Relaxed crystal structures

CaZnH4 (Cmcm), relaxed in r2SCAN:
{"group": "Cmcm", "cell": {"a": 6.799, "b": 6.131, "c": 6.969}, "sites": [["Ca", "4c", 0, 0.1432, 0.25], ["Zn", "4c", 0, 0.6459, 0.25], ["H", "8f", 0, 0.1806, 0.5719], ["H", "8g", 0.1873, 0.4823, 0.25]]}

CaBeH4 (Cmcm), relaxed in r2SCAN:
{"group": "Cmcm", "cell": {"a": 6.434, "b": 5.86, "c": 6.716}, "sites": [["Ca", "4c", 0, 0.1647, 0.25], ["Be", "4c", 0, 0.6652, 0.25], ["H", "8f", 0, 0.1833, 0.5838], ["H", "8g", 0.1745, 0.5162, 0.25]]}

CaH(BH4) (P3m1), relaxed in r2SCAN:
{"group": "P3m1", "cell": {"a": 4.076, "c": 4.275}, "sites": [["Ca", "1a", 0, 0, 0], ["H", "1b", "1/3", "2/3", 0.0274], ["B", "1c", "2/3", "1/3", 0.5794], ["H", "1c", "2/3", "1/3", 0.8655], ["H", "3d", 0.8295, 0.1705, 0.4923]]}

Ca2H(BH4)3 (Pm), relaxed in r2SCAN:
{"group": "Pm", "cell": {"a": 6.424, "b": 4.262, "c": 6.307, "beta": 104.83}, "sites": [["Ca", "1a", 0, 0, 0], ["Ca", "1b", 0.4432, 0.5, 0.3802], ["H", "1b", 0.183, 0.5, 0.068], ["B", "1b", 0.7259, 0.5, 0.7706], ["H", "1b", 0.8145, 0.5, 0.964], ["H", "1b", 0.5337, 0.5, 0.7568], ["H", "2c", 0.7761, 0.2691, 0.6797], ["B", "1a", 0.1916, 0, 0.4997], ["H", "1a", 0.3883, 0, 0.5529], ["H", "1a", 0.1267, 0, 0.6638], ["H", "2c", 0.1225, 0.2323, 0.3903], ["B", "1a", 0.6241, 0, 0.1826], ["H", "1a", 0.4314, 0, 0.1778], ["H", "1a", 0.6305, 0, 0.9934], ["H", "2c", 0.7139, 0.2297, 0.2782]]}

Ca2H(BH4)3 (I-4m2), relaxed in r2SCAN:
{"group": "I-4m2", "cell": {"a": 4.268, "c": 16.407}, "sites": [["Ca", "4f", 0, 0.5, 0.0833], ["H", "2a", 0, 0, 0], ["B", "4f", 0, 0.5, 0.9], ["B", "2c", 0, 0.5, 0.25], ["H", "8i", 0.2673, 0, 0.445], ["H", "8i", 0.2679, 0, 0.1422], ["H", "8i", 0.2616, 0, 0.7093]]}

CaBeH4 (Cmcm), relaxed in PBE0:
{"group": "Cmcm", "cell": {"a": 6.445, "b": 5.858, "c": 6.734}, "sites": [["Ca", "4c", 0, 0.1664, 0.25], ["Be", "4c", 0, 0.6667, 0.25], ["H", "8f", 0, 0.1822, 0.5838], ["H", "8g", 0.1746, 0.5181, 0.25]]}

CaBeH4 (I41/a), relaxed in PBE0:
{"group": "I4_1/a", "origin": 2, "cell": {"a": 4.474, "c": 11.216}, "sites": [["Ca", "4b", 0, 0.25, 0.625], ["Be", "4a", 0, 0.25, 0.125], ["H", "16f", 0.0856, -0.0033, 0.1959]]}

KCaH3 (Pnma), relaxed in r2SCAN:
{"group": "Pnma", "cell": {"a": 6.279, "b": 8.886, "c": 6.282}, "sites": [["K", "4c", 0.015, 0.25, 0.9975], ["Ca", "4b", 0, 0, 0.5], ["H", "4c", 0.4889, 0.25, 0.0537], ["H", "8d", 0.2778, 0.0283, 0.7222]]}

CaH(BH4) (Pmn21), relaxed in r2SCAN:
{"group": "Pmn2_1", "cell": {"a": 4.137, "b": 7.499, "c": 3.918}, "sites": [["Ca", "2a", 0, 0.1717, 0.25], ["H", "2a", 0, 0.9902, 0.7554], ["B", "2a", 0, 0.6508, 0.3512], ["H", "2a", 0, 0.4997, 0.2503], ["H", "2a", 0, 0.6552, 0.6614], ["H", "4b", 0.2386, 0.7293, 0.2465]]}
